Relaxed point defects in Ba2ThO4 (Pbca)

Each is one defect in a periodic cell, named by the atoms that it adds and removes. Nearby atoms may have rearranged, and its site needn't be the most stable one. Unless it was free, the lattice is the bulk crystal's, which may come from another functional.

O in place of one Th atom (Ba32O65Th15, charge -4), relaxed in r2SCAN:
112
Lattice="-12.8408 0 0 0 0 13.6144 -6.4204 12.8156 0" pbc="T T T"
Th -15.94 9.531 0.027
O -10.868 5.147 0.308
O -4.566 5.171 0.346
O -5.159 1.93 0.352
O -11.339 1.954 0.362
O -11.642 8.238 0.438
O -5.064 8.316 0.378
O -17.169 11.309 0.431
O -11.004 11.454 0.448
Ba -6.434 10.239 1.799
Ba -3.002 0.292 1.859
Ba -9.773 0.307 1.961
Ba -12.97 3.181 2.022
Ba -6.444 3.498 2.075
Ba -15.958 6.538 2.102
Ba -9.553 6.567 2.11
Ba -12.822 9.89 2.128
O -9.031 3.101 2.241
O -2.772 3.051 2.198
O -13.38 5.953 2.202
O -6.951 6.122 2.175
O -9.127 9.184 2.183
O -13.494 12.6 2.187
O -15.341 9.178 2.27
O -0.412 0.016 2.438
O -7.697 11.917 3.278
O -5.816 9.406 4.547
Ba -9.49 10.082 4.5
Ba -6.468 0.349 4.603
O -12.304 3.012 4.581
O -5.88 3.034 4.602
O -10.235 6.046 4.583
O -3.787 6.086 4.577
Ba -12.785 6.592 4.609
Ba -6.365 6.731 4.584
O -12.114 9.331 4.569
Ba -16.097 9.914 4.601
O -16.449 12.697 4.573
O -10.338 12.807 4.588
Ba -3.276 3.343 4.692
Ba -9.682 3.385 4.695
Ba -12.64 0.239 4.937
O -14.699 8.287 6.244
O -7.75 5.131 6.331
O -8.281 8.29 6.256
O -14.152 11.449 6.334
O -8.205 1.882 6.431
O -14.168 5.081 6.41
O -7.86 11.434 6.448
O -1.779 1.815 6.457
Th -12.794 9.581 6.736
Th -6.418 9.615 6.747
Th -9.521 0.014 6.823
Th -3.282 0.031 6.778
Th -12.811 3.249 6.82
Th -6.405 3.295 6.84
Th -16.027 6.431 6.774
Th -9.631 6.444 6.756
O -17.453 11.064 7.094
O -11.329 1.459 7.175
O -5.029 7.792 7.18
O -11.018 10.992 7.233
O -5.06 1.44 7.301
O -10.969 4.592 7.283
O -4.505 4.577 7.289
O -11.516 7.714 7.258
Ba -6.542 12.681 8.681
Ba -9.624 2.936 8.941
Ba -6.484 6.319 8.93
Ba -9.53 9.426 8.885
Ba -15.988 9.467 8.866
O -2.74 0.207 9.022
Ba -3.106 2.939 8.964
O -13.331 3.298 9.045
O -7.061 3.572 9.018
Ba -12.852 6.081 8.979
O -15.415 6.736 8.977
O -9.062 6.726 8.968
O -13.399 9.849 8.956
O -6.915 9.778 8.986
Ba -12.829 12.533 8.959
O -9.023 0.166 9.057
O -18.755 12.601 11.014
O -3.892 3.616 11.295
O -5.868 6.738 11.338
O -10.227 9.754 11.325
O -5.781 0.21 11.384
Ba -6.405 2.943 11.449
O -10.171 3.346 11.366
Ba -9.682 6.139 11.442
Ba -3.326 6.26 11.426
O -12.243 6.707 11.367
O -16.396 9.803 11.356
Ba -12.811 9.336 11.458
Ba -6.233 9.967 11.572
Ba -9.507 12.457 11.582
Ba -16.303 12.572 11.645
Ba -12.797 2.285 11.807
O -2.111 1.444 13.11
O -7.675 4.555 13.109
O -8.28 1.323 13.197
O -14.114 4.403 13.163
O -14.718 7.581 13.188
O -8.441 7.592 13.217
O -14.064 10.867 13.235
O -7.966 10.823 13.324
Th -3.28 3.272 13.516
Th -6.434 6.509 13.542
Th -9.579 3.248 13.584
Th -12.829 6.294 13.579
Th -9.704 9.507 13.608
Th -12.841 12.81 13.598

O in place of one Th atom (Ba32O65Th15, charge -6), relaxed in r2SCAN:
112
Lattice="-12.8408 0 0 0 0 13.6144 -6.4204 12.8156 0" pbc="T T T"
Th -6.485 0.078 0.04
O -10.9 5.196 0.101
O -5.333 2.05 0.283
O -11.04 11.535 0.331
O -4.67 5.161 0.393
O -11.596 8.285 0.405
O -5.063 8.339 0.422
Th -16.005 9.634 0.472
O -11.316 2.008 0.602
Ba -9.798 0.238 1.943
Ba -6.514 10.197 1.947
Ba -3.077 0.249 1.959
Ba -13.057 3.249 2.004
Ba -15.788 6.31 2.05
Ba -9.634 6.501 2.048
Ba -6.484 3.619 2.068
O -2.888 3.055 2.172
O -9.086 3.551 2.213
O -13.119 5.884 2.202
O -7.013 6.298 2.211
O -9.286 9.53 2.203
Ba -12.683 9.93 2.166
O -13.418 12.7 2.254
O -7.016 12.803 2.329
O -16.852 10.678 2.4
O -14.899 8.7 2.469
O -12.375 2.969 4.502
O -3.822 6.173 4.548
O -6.079 9.418 4.54
Ba -16.17 9.705 4.514
O -10.061 0.462 4.556
O -5.896 3.042 4.573
Ba -9.759 3.312 4.646
O -10.261 6.298 4.578
Ba -12.847 6.755 4.554
Ba -6.398 6.751 4.611
O -10.241 12.68 4.552
Ba -12.711 0.233 4.688
Ba -6.42 0.35 4.655
Ba -3.305 3.384 4.675
O -12.155 9.415 4.65
Ba -9.609 9.905 4.668
O -14.219 5.098 6.216
O -7.771 5.164 6.325
O -14.211 11.481 6.261
O -1.836 1.829 6.353
O -14.646 8.245 6.381
O -8.312 8.298 6.39
O -7.863 11.477 6.389
O -8.217 1.932 6.459
Th -9.601 0.072 6.727
Th -12.869 3.265 6.726
Th -3.265 0.051 6.776
Th -6.426 3.327 6.801
Th -16.042 6.423 6.756
Th -9.672 6.443 6.763
Th -12.842 9.642 6.804
Th -6.453 9.653 6.769
O -17.497 11.107 7.004
O -5.036 7.815 7.121
O -5.077 1.436 7.177
O -11.414 1.487 7.181
O -11.014 4.606 7.205
O -4.498 4.569 7.224
O -11.497 7.809 7.32
O -11.02 11.023 7.258
Ba -6.545 12.765 8.723
Ba -16.035 9.453 8.812
O -9.023 0.259 8.922
Ba -9.649 2.968 8.899
O -13.47 3.491 8.863
Ba -6.491 6.334 8.923
Ba -9.566 9.389 8.923
Ba -12.894 12.646 8.859
O -2.776 0.279 9.02
Ba -3.144 3.027 9.018
O -7.021 3.577 8.966
Ba -12.923 6.108 8.961
O -15.51 6.691 8.985
O -9.072 6.698 8.972
O -6.939 9.742 8.984
O -13.485 9.991 8.986
O -18.418 12.326 10.842
O -9.6 3.596 11.298
O -4.045 3.672 11.286
O -12.36 6.796 11.32
O -5.951 6.827 11.349
O -16.139 9.502 11.325
O -10.357 9.787 11.319
O -6.048 0.186 11.356
Ba -6.623 3.039 11.466
Ba -9.727 6.254 11.456
Ba -3.334 6.512 11.533
Ba -13.059 9.403 11.541
Ba -15.954 12.314 11.463
Ba -9.846 12.47 11.471
Ba -6.012 9.787 11.561
Ba -12.86 0.307 13.14
O -2.396 1.307 13.126
O -7.924 10.885 13.146
O -8.384 1.321 13.251
O -7.677 4.619 13.295
O -14.685 7.746 13.301
O -8.464 7.675 13.288
Th -3.381 3.277 13.442
O -14.436 4.709 13.367
O -17.332 11.359 13.444
O -14.187 10.958 13.453
Th -9.632 3.291 13.56
Th -12.862 6.379 13.554
Th -6.461 6.554 13.59
Th -9.71 9.597 13.554

O in place of one Th atom (Ba32O65Th15, charge -1, atomic moments summing to 0.9 μB), loosely relaxed in r2SCAN:
112
Lattice="-12.8408 0 0 0 0 13.6144 -6.4204 12.8156 0" pbc="T T T"
O -11.237 1.77 0.006
Th -12.787 6.371 0.029
Th -6.395 6.465 0.023
Th -15.989 9.586 0.017
Th -3.249 3.263 0.05
O -11.384 8.284 0.315
O -10.932 11.492 0.315
O -5.113 1.905 0.372
O -10.858 5.165 0.376
O -4.521 5.157 0.435
O -5.089 8.337 0.426
O -17.102 11.4 0.549
Ba -12.951 2.48 1.933
Ba -6.366 10.344 1.974
Ba -3.063 0.175 2.06
Ba -9.562 0.269 2.117
Ba -6.497 3.399 2.13
Ba -9.574 6.695 2.119
Ba -12.884 9.684 2.106
O -9.116 2.97 2.202
O -7.019 6.086 2.21
Ba -15.917 6.682 2.157
O -13.289 6.718 2.215
O -9.033 9.587 2.159
O -13.384 12.614 2.223
O -2.721 2.946 2.265
O -15.464 9.318 2.266
O -0.558 0.013 2.574
O -5.905 9.557 4.516
O -12.319 2.901 4.586
O -5.873 2.924 4.6
O -3.767 6.137 4.576
O -10.17 6.15 4.569
Ba -6.363 6.689 4.623
O -12.231 9.391 4.599
O -16.503 12.63 4.63
O -10.196 12.595 4.597
Ba -6.386 0.199 4.695
Ba -9.74 3.407 4.677
Ba -3.253 3.383 4.709
Ba -12.752 6.577 4.702
Ba -16.102 9.892 4.692
Ba -9.655 9.896 4.66
Ba -12.722 0.118 4.94
O -14.702 8.257 6.349
O -8.279 8.257 6.31
O -14.207 5.029 6.43
O -7.735 5.108 6.356
O -1.854 1.822 6.478
O -8.297 1.882 6.47
O -14.218 11.442 6.458
O -7.851 11.426 6.59
Th -3.29 0.015 6.84
Th -12.84 3.187 6.82
Th -6.432 3.231 6.823
Th -16.041 6.408 6.805
Th -9.614 6.408 6.795
Th -12.84 9.581 6.814
Th -6.42 9.571 6.765
Th -9.611 0.017 6.881
O -5.065 7.743 7.138
O -10.986 4.553 7.197
O -11.49 7.726 7.232
O -17.473 11.009 7.174
O -11.023 10.961 7.233
O -11.478 1.356 7.271
O -5.123 1.355 7.292
O -4.552 4.554 7.258
Ba -6.561 12.527 8.802
Ba -3.127 2.984 8.926
Ba -6.455 6.211 8.93
Ba -9.528 9.428 8.879
Ba -16 9.464 8.945
O -2.683 0.235 9.048
Ba -9.613 2.981 8.951
O -7.019 3.498 9.037
Ba -12.875 6.127 8.956
O -15.483 6.682 9.032
O -9.05 6.683 9.012
O -6.894 9.735 9.002
O -13.406 9.833 9.042
Ba -12.98 12.571 9.002
O -13.349 3.369 9.088
O -9.212 0.18 9.163
O -5.807 0.262 11.388
O -10.241 3.514 11.362
O -3.744 3.494 11.386
O -12.285 6.684 11.405
O -5.819 6.691 11.402
O -10.099 9.818 11.36
O -16.624 9.918 11.411
O -6.623 12.422 11.368
Ba -6.336 2.968 11.49
Ba -9.686 6.24 11.503
Ba -3.234 6.185 11.497
Ba -12.739 9.377 11.506
Ba -6.335 9.419 11.497
Ba -9.602 12.717 11.578
Ba -12.881 2.786 11.68
Ba -16.475 12.684 11.837
O -6.571 11.969 12.758
O -8.237 1.374 13.142
O -7.725 4.593 13.148
O -7.774 11.15 13.088
O -14.634 7.756 13.17
O -8.243 7.802 13.209
O -14.115 10.912 13.218
O -1.918 1.557 13.29
O -14.143 4.544 13.253
Th -9.589 3.255 13.557
Th -9.618 9.637 13.575
Th -12.836 12.809 13.598

O in place of one Th atom (Ba32O65Th15, charge -3, atomic moments summing to 0.9 μB), loosely relaxed in r2SCAN:
112
Lattice="-12.8408 0 0 0 0 13.6144 -6.4204 12.8156 0" pbc="T T T"
Th -15.957 9.538 0.014
Th -9.699 9.523 0.005
O -10.893 5.144 0.316
O -11.339 1.941 0.367
O -5.141 1.917 0.363
O -4.572 5.15 0.359
O -11.601 8.253 0.41
O -5.056 8.295 0.361
O -11.026 11.441 0.429
O -17.225 11.278 0.461
Ba -3.008 0.278 1.831
Ba -6.427 10.098 1.866
Ba -9.761 0.302 1.971
Ba -12.942 3.237 2.027
Ba -6.448 3.495 2.079
Ba -15.955 6.543 2.109
Ba -9.549 6.561 2.115
Ba -12.842 9.884 2.127
O -2.733 3.044 2.19
O -9.038 3.097 2.24
O -13.366 6.006 2.186
O -6.946 6.14 2.176
O -9.133 9.192 2.193
O -13.493 12.585 2.188
O -15.366 9.189 2.251
O -6.829 12.768 2.417
O -7.688 11.893 3.249
O -5.819 9.397 4.53
Ba -9.528 10.057 4.534
Ba -6.448 0.337 4.606
O -12.307 3 4.578
O -5.879 3.034 4.595
O -10.229 6.056 4.581
O -3.77 6.089 4.572
Ba -12.783 6.599 4.62
Ba -6.354 6.699 4.603
O -12.141 9.34 4.564
Ba -16.088 9.908 4.609
O -16.451 12.697 4.569
O -10.306 12.797 4.567
Ba -3.269 3.336 4.685
Ba -9.683 3.382 4.702
Ba -12.632 0.235 4.939
O -7.751 5.125 6.343
O -14.7 8.288 6.258
O -8.281 8.291 6.273
O -14.151 11.449 6.34
O -8.203 1.875 6.433
O -14.165 5.08 6.417
O -7.851 11.434 6.439
O -1.776 1.812 6.459
Th -12.799 9.582 6.746
Th -6.416 9.612 6.745
Th -9.521 0.013 6.822
Th -3.274 0.028 6.772
Th -12.81 3.247 6.822
Th -6.403 3.288 6.837
Th -16.023 6.428 6.777
Th -9.632 6.439 6.76
O -17.454 11.061 7.084
O -11.335 1.449 7.166
O -11.521 7.709 7.242
O -5.027 7.792 7.174
O -11.005 10.981 7.208
O -5.057 1.43 7.274
O -10.968 4.589 7.279
O -4.506 4.576 7.276
Ba -6.544 12.675 8.683
Ba -9.617 2.944 8.936
Ba -6.487 6.31 8.917
Ba -9.526 9.427 8.884
Ba -15.986 9.466 8.866
Ba -12.838 12.55 8.942
O -2.746 0.206 9.02
Ba -3.105 2.949 8.954
O -7.049 3.556 9.021
Ba -12.85 6.087 8.98
O -15.422 6.73 8.986
O -9.07 6.725 8.976
O -6.91 9.79 8.988
O -13.39 9.859 8.969
O -9.032 0.166 9.063
O -13.327 3.289 9.051
O -18.75 12.593 11.027
O -3.874 3.604 11.303
O -5.874 6.667 11.338
O -10.187 9.786 11.346
O -5.809 0.216 11.381
O -10.174 3.348 11.37
Ba -9.668 6.145 11.445
Ba -3.325 6.253 11.425
O -12.23 6.73 11.369
O -16.441 9.817 11.359
Ba -6.396 2.967 11.453
Ba -12.793 9.37 11.462
Ba -6.258 9.987 11.573
Ba -9.566 12.491 11.562
Ba -16.273 12.575 11.622
Ba -12.795 2.289 11.798
O -2.105 1.448 13.113
O -7.7 4.564 13.123
O -8.283 1.331 13.208
O -14.12 4.439 13.158
O -14.691 7.64 13.169
O -8.414 7.63 13.224
O -14.105 10.893 13.224
O -8.01 10.903 13.381
Th -3.272 3.273 13.523
Th -6.431 6.492 13.539
Th -6.431 0.004 13.6
Th -9.589 3.246 13.587
Th -12.825 6.312 13.564

O in place of one Th atom (Ba32O65Th15, charge -5, atomic moments summing to 0.9 μB), relaxed in r2SCAN:
112
Lattice="-12.8408 0 0 0 0 13.6144 -6.4204 12.8156 0" pbc="T T T"
Th -6.478 0.075 0.031
O -10.872 5.212 0.123
O -17.39 11.427 0.078
O -5.343 2.052 0.305
Th -15.947 9.546 0.311
O -11.05 11.517 0.329
O -4.654 5.165 0.398
O -11.614 8.292 0.364
O -5.061 8.35 0.393
O -11.316 2.031 0.618
Ba -6.563 10.154 1.934
Ba -3.117 0.245 1.985
Ba -9.731 0.356 1.974
Ba -13.045 3.293 2.032
Ba -6.475 3.632 2.089
Ba -15.796 6.321 2.065
Ba -9.618 6.536 2.054
Ba -12.692 9.923 2.143
O -2.873 3.053 2.184
O -9.064 3.475 2.225
O -13.131 5.936 2.195
O -7.002 6.32 2.212
O -9.307 9.477 2.207
O -16.871 10.75 2.154
O -13.411 12.664 2.251
O -7.066 12.753 2.341
O -14.976 8.766 2.377
Ba -16.133 9.863 4.433
O -12.347 2.972 4.514
O -3.827 6.132 4.545
O -5.958 9.461 4.526
O -10.074 0.292 4.57
O -5.897 3.022 4.583
O -10.251 6.251 4.569
Ba -12.828 6.746 4.571
Ba -6.385 6.762 4.613
O -12.196 9.431 4.634
O -10.241 12.666 4.567
Ba -12.738 0.235 4.686
Ba -6.411 0.338 4.66
Ba -9.744 3.343 4.668
Ba -3.309 3.383 4.686
Ba -9.645 9.914 4.669
O -14.205 5.123 6.241
O -7.772 5.155 6.322
O -14.735 8.323 6.296
O -8.293 8.301 6.342
O -14.204 11.504 6.282
O -1.84 1.833 6.356
O -7.848 11.473 6.391
O -8.225 1.92 6.465
Th -12.869 3.261 6.737
Th -16.044 6.448 6.744
Th -3.256 0.044 6.783
Th -9.609 0.062 6.763
Th -6.42 3.319 6.803
Th -9.666 6.447 6.752
Th -12.877 9.642 6.795
Th -6.432 9.653 6.756
O -5.057 7.802 7.146
O -17.464 11.07 7.07
O -5.059 1.442 7.199
O -11.429 1.464 7.196
O -11.004 4.603 7.201
O -4.505 4.589 7.241
O -11.043 11.021 7.246
O -11.519 7.801 7.263
Ba -6.519 12.718 8.785
Ba -9.643 2.976 8.898
O -13.476 3.497 8.867
Ba -6.493 6.306 8.906
Ba -16.065 9.447 8.872
Ba -9.558 9.405 8.889
Ba -12.903 12.649 8.854
O -9.044 0.245 8.978
O -2.742 0.247 9.02
Ba -3.143 2.999 9.01
O -7.022 3.562 8.967
Ba -12.904 6.101 8.952
O -15.486 6.748 8.974
O -9.073 6.723 8.954
O -6.935 9.779 8.979
O -13.514 9.974 8.985
O -18.431 12.266 10.968
O -9.58 3.592 11.301
O -4.026 3.681 11.292
O -12.311 6.781 11.311
O -5.936 6.782 11.338
O -10.331 9.787 11.298
O -6.038 0.198 11.35
Ba -9.693 6.257 11.445
O -16.237 9.641 11.446
Ba -6.61 3.046 11.47
Ba -3.339 6.375 11.489
Ba -12.974 9.395 11.505
Ba -15.968 12.374 11.483
Ba -9.848 12.465 11.462
Ba -6.116 9.743 11.554
O -2.441 1.286 13.142
Ba -12.917 0.347 13.212
O -14.682 7.701 13.202
O -7.932 10.886 13.169
O -8.384 1.317 13.262
O -7.674 4.624 13.31
O -8.43 7.703 13.268
O -14.418 4.682 13.375
O -14.17 10.946 13.395
Th -3.383 3.266 13.467
Th -12.843 6.357 13.53
Th -9.717 9.594 13.549
Th -9.623 3.303 13.561
Th -6.446 6.551 13.588

Ba in place of one O atom (Ba33O63Th16, charge +2), loosely relaxed in r2SCAN:
112
Lattice="-12.8408 0 0 0 0 13.6144 -6.4204 12.8156 0" pbc="T T T"
Th -3.208 3.126 0.018
Th -6.424 12.729 0.052
O -11.049 5.051 0.3
O -5.081 8.167 0.274
O -11.609 8.277 0.299
O -10.985 11.443 0.302
O -11.448 1.807 0.35
O -5.022 1.761 0.359
O -4.664 4.943 0.412
O -17.351 11.496 0.572
Ba -6.955 9.168 1.904
Ba -9.307 0.55 1.966
Ba -16.051 6.58 2.045
Ba -3.168 0.108 2.085
Ba -6.46 3.296 2.076
Ba -12.891 3.438 2.059
Ba -9.816 6.536 2.14
Ba -12.934 9.791 2.117
O -9.117 3.139 2.164
O -13.394 6.175 2.218
O -9.471 9.294 2.222
O -13.261 12.642 2.205
O -2.638 2.883 2.253
O -15.669 9.462 2.313
O -6.895 12.49 2.308
Ba -17.651 11.135 3.193
O -10.292 0.3 4.445
O -5.903 9.2 4.422
O -5.829 2.953 4.552
O -12.465 3.203 4.623
O -10.263 6.108 4.616
O -12.449 9.271 4.605
O -10.128 12.507 4.583
Ba -6.306 0.149 4.712
Ba -9.781 3.339 4.706
Ba -3.227 3.452 4.701
O -3.511 6.425 4.67
Ba -12.853 6.474 4.745
Ba -9.795 9.74 4.731
Ba -13.07 0.583 4.76
Ba -6.254 6.48 4.852
Ba -15.882 9.134 4.955
O -14.263 11.359 6.285
O -8.261 1.758 6.397
O -1.906 1.873 6.425
O -7.818 4.967 6.429
O -8.216 8.182 6.352
O -7.717 11.494 6.391
O -14.25 4.982 6.532
O -14.493 8.018 6.741
Th -6.418 9.594 6.692
Th -16.092 12.769 6.668
Th -6.44 3.12 6.78
Th -9.634 6.366 6.809
O -17.3 10.809 6.77
Th -9.634 12.778 6.826
Th -12.86 3.221 6.924
Th -12.809 9.593 6.871
Th -3.207 6.291 6.99
O -11.532 1.316 7.149
O -4.995 7.776 7.122
O -5.081 1.275 7.199
O -4.624 4.504 7.184
O -10.963 10.934 7.212
O -11.023 4.566 7.311
O -11.37 7.825 7.29
Ba -9.567 2.919 8.876
Ba -3.199 2.897 8.932
Ba -6.491 6.15 8.856
Ba -12.93 6.251 8.904
Ba -16.051 9.441 8.921
Ba -9.486 9.374 8.867
O -6.813 9.854 8.946
Ba -13.014 12.606 8.875
Ba -6.457 12.57 8.905
O -9.257 0.093 8.954
O -2.619 0.198 9.041
O -6.959 3.323 9.019
O -9.032 6.643 9.035
O -13.458 9.913 9.048
O -13.462 3.412 9.106
O -15.579 6.65 9.171
O -5.884 0.186 11.319
O -10.24 3.419 11.311
O -5.888 6.648 11.296
O -10.171 9.769 11.315
O -12.349 0.082 11.427
O -3.737 3.353 11.405
O -12.371 6.67 11.361
O -16.65 9.943 11.41
Ba -12.837 2.916 11.533
Ba -6.338 2.919 11.477
Ba -9.759 6.215 11.461
Ba -12.822 9.405 11.476
Ba -6.385 9.406 11.466
Ba -16.151 12.62 11.497
Ba -9.68 12.571 11.495
Ba -3.268 6.119 11.554
O -7.822 4.574 13.045
O -8.218 1.415 13.21
O -14.244 4.528 13.229
O -14.229 10.944 13.243
O -1.833 1.282 13.26
O -14.78 7.749 13.273
O -8.248 7.732 13.339
O -7.799 10.863 13.307
Th -6.417 6.301 13.432
Th -9.665 3.256 13.509
Th -9.744 9.558 13.539
Th -12.816 12.77 13.545
Th -12.909 6.404 13.583
Th -16.093 9.614 13.612

Ba in place of one O atom (Ba33O63Th16, charge +4), relaxed in r2SCAN:
112
Lattice="-12.8408 0 0 0 0 13.6144 -6.4204 12.8156 0" pbc="T T T"
Th -16.059 9.585 0.002
O -11.341 1.732 0.142
Th -9.524 9.515 0.205
O -4.966 1.716 0.258
O -11.025 11.258 0.403
O -17.405 11.462 0.382
O -11.327 8.078 0.478
O -5.062 8.159 0.522
O -4.852 4.966 0.8
O -8.211 7.544 0.808
Ba -10.191 5.951 1.912
Ba -9.622 0.265 2.047
Ba -12.894 3.225 2
Ba -12.908 9.666 2.043
Ba -3.074 0.126 2.075
O -0.378 0.083 2.141
Ba -6.539 2.989 2.061
O -9.273 3.326 2.106
Ba -15.834 6.533 2.076
Ba -6.198 10.21 2.058
O -6.946 0.229 2.231
O -2.639 2.936 2.151
O -13.078 6.118 2.168
O -15.495 9.29 2.218
O -9.007 9.976 2.434
Ba -8.11 7.907 3.504
O -5.967 9.034 4.424
O -12.348 3.05 4.54
O -5.893 3.354 4.537
O -10.008 6.257 4.47
O -16.656 12.489 4.478
O -3.728 0.031 4.613
O -3.376 6.129 4.577
O -12.471 9.643 4.575
Ba -12.819 0.312 4.71
Ba -3.205 3.304 4.654
Ba -9.719 3.38 4.731
Ba -12.799 6.602 4.736
Ba -16.088 9.715 4.691
Ba -6.379 0.08 4.757
Ba -9.957 10.2 4.87
Ba -5.868 6.081 4.986
O -8.352 8.319 6.167
O -8.214 1.749 6.27
O -7.805 11.453 6.371
O -1.83 1.906 6.503
O -7.757 5.048 6.523
O -14.076 5.131 6.524
O -14.686 8.267 6.474
O -14.263 11.408 6.474
Th -6.442 9.544 6.695
Th -16.089 12.764 6.726
Th -6.425 3.136 6.813
Th -12.813 3.242 6.826
Th -9.598 6.44 6.78
Th -3.177 0.09 6.895
Th -15.936 6.393 6.893
Th -12.867 9.618 6.867
O -11.455 1.374 7.104
O -10.927 4.577 7.09
O -4.602 4.606 7.112
O -5.096 7.65 7.088
O -11.466 7.779 7.088
O -17.452 10.901 7.071
O -5.04 1.378 7.217
O -11.053 11.08 7.206
Ba -9.567 2.947 8.806
Ba -6.463 12.608 8.807
Ba -6.477 6.16 8.934
Ba -12.846 6.251 8.894
Ba -9.545 9.427 8.925
Ba -15.958 9.478 8.883
O -6.962 9.79 8.911
Ba -12.947 12.604 8.886
O -9.169 0.16 8.976
Ba -3.129 3.052 8.994
O -6.946 3.369 9.017
O -9.069 6.745 8.999
O -2.659 0.282 9.117
O -13.342 3.481 9.06
O -15.478 6.665 9.099
O -13.327 9.84 9.106
O -10.087 3.458 11.217
O -12.233 6.73 11.325
O -18.728 12.604 11.294
O -3.966 3.683 11.419
Ba -9.676 6.271 11.444
O -6.091 6.872 11.432
Ba -6.325 9.647 11.396
O -16.548 9.793 11.38
O -12.273 12.794 11.379
Ba -6.421 2.86 11.453
Ba -12.751 3.16 11.528
Ba -3.339 6.338 11.475
O -9.851 9.532 11.535
Ba -16.098 12.53 11.474
Ba -12.626 9.49 11.554
Ba -9.653 12.502 11.551
O -1.794 1.5 13.025
O -8.169 1.355 13.144
O -14.428 4.726 13.114
O -7.817 4.668 13.123
O -14.681 7.8 13.186
Th -9.588 3.145 13.398
O -14.189 10.905 13.366
O -7.735 10.926 13.375
Th -12.845 0.051 13.473
Th -12.906 6.408 13.47
Th -3.286 3.24 13.59
O -11.301 4.741 13.575
Th -6.397 6.402 13.552
Th -12.807 12.726 13.611

Ba in place of one O atom (Ba33O63Th16, charge -2, atomic moments summing to 0.7 μB), loosely relaxed in r2SCAN:
112
Lattice="-12.8408 0 0 0 0 13.6144 -6.4204 12.8156 0" pbc="T T T"
Th -12.823 0.01 0.024
Th -9.662 3.19 0.028
O -4.742 4.861 0.022
Th -12.774 12.802 0.025
Th -3.183 3.137 0.052
O -10.943 11.46 0.123
O -11.083 5.068 0.193
O -11.466 8.278 0.227
O -17.555 11.225 0.192
O -4.958 8.095 0.337
O -4.95 1.755 0.592
Ba -9.544 6.439 1.995
Ba -6.468 9.709 2.004
Ba -6.529 3.4 2.072
O -9.225 3.809 2.147
Ba -3.272 6.509 2.054
O -13.388 6.694 2.148
Ba -12.861 9.57 2.135
Ba -15.649 12.235 2.098
Ba -9.472 12.643 2.085
O -2.981 3.899 2.217
Ba -13.196 3.992 2.219
O -6.852 6.179 2.196
O -15.564 9.497 2.177
O -9.169 9.757 2.206
O -13.043 12.245 2.235
O -6.766 12.28 2.204
Ba -11.393 1.621 3.083
O -11.88 3.921 4.525
O -16.859 12.204 4.457
O -5.956 2.986 4.605
O -3.816 6.562 4.568
O -9.89 6.674 4.595
O -12.248 9.353 4.618
O -6.133 9.35 4.59
O -10.027 12.62 4.634
Ba -6.302 0.205 4.657
Ba -3.284 3.205 4.665
Ba -9.304 3.681 4.741
Ba -12.632 6.588 4.712
Ba -6.433 6.643 4.707
Ba -16.264 9.539 4.712
Ba -9.649 9.595 4.754
Ba -6.745 12.529 4.833
O -14.229 4.975 6.298
O -14.235 11.457 6.293
O -1.862 1.801 6.543
Th -12.775 3.187 6.546
O -7.741 5.07 6.482
O -14.67 8.208 6.485
O -8.285 1.862 6.585
O -8.19 8.182 6.643
Th -16.114 12.775 6.58
O -7.998 11.227 6.681
O -11.602 1.23 6.811
Th -3.199 6.349 6.767
Th -12.87 9.625 6.808
Th -6.399 3.182 6.878
Th -9.625 6.417 6.897
Th -6.396 9.562 6.906
Th -9.695 12.792 6.906
O -4.533 4.501 7.183
O -10.948 4.553 7.245
O -17.396 10.923 7.165
O -5.1 1.337 7.296
O -5.009 7.742 7.251
O -11.47 7.792 7.252
O -11.101 11.007 7.318
Ba -2.979 2.995 8.849
Ba -12.881 6.102 8.842
O -9.356 0.184 8.926
Ba -9.618 2.908 8.903
O -13.189 3.326 8.883
Ba -6.496 6.193 8.904
Ba -16.022 9.379 8.891
Ba -9.491 9.482 8.879
Ba -13.102 12.651 8.878
Ba -6.398 12.691 8.902
O -15.49 6.447 9.002
O -13.48 9.933 9.024
O -2.587 0.226 9.078
O -6.993 3.434 9.104
O -9.072 6.66 9.088
O -6.848 9.871 9.123
O -12.281 6.639 11.265
O -5.879 6.706 11.317
O -10.132 9.811 11.314
O -16.574 9.909 11.303
O -5.957 0.241 11.357
O -12.291 0.357 11.421
O -3.608 3.196 11.382
O -10.196 3.3 11.423
Ba -12.822 3.056 11.494
Ba -3.296 6.08 11.47
Ba -9.694 6.178 11.518
Ba -12.751 9.491 11.454
Ba -9.712 12.671 11.504
Ba -6.298 3.004 11.569
Ba -6.312 9.464 11.556
Ba -16.094 12.643 11.556
O -14.65 7.811 12.916
O -7.912 4.636 13.076
O -14.306 4.666 13.15
O -7.786 11.008 13.173
O -14.301 11.063 13.22
O -1.928 1.224 13.336
O -8.248 7.774 13.276
O -8.011 1.581 13.371
Th -6.439 6.36 13.528
Th -12.86 6.471 13.476
Th -16.045 9.527 13.495
Th -9.612 9.619 13.54
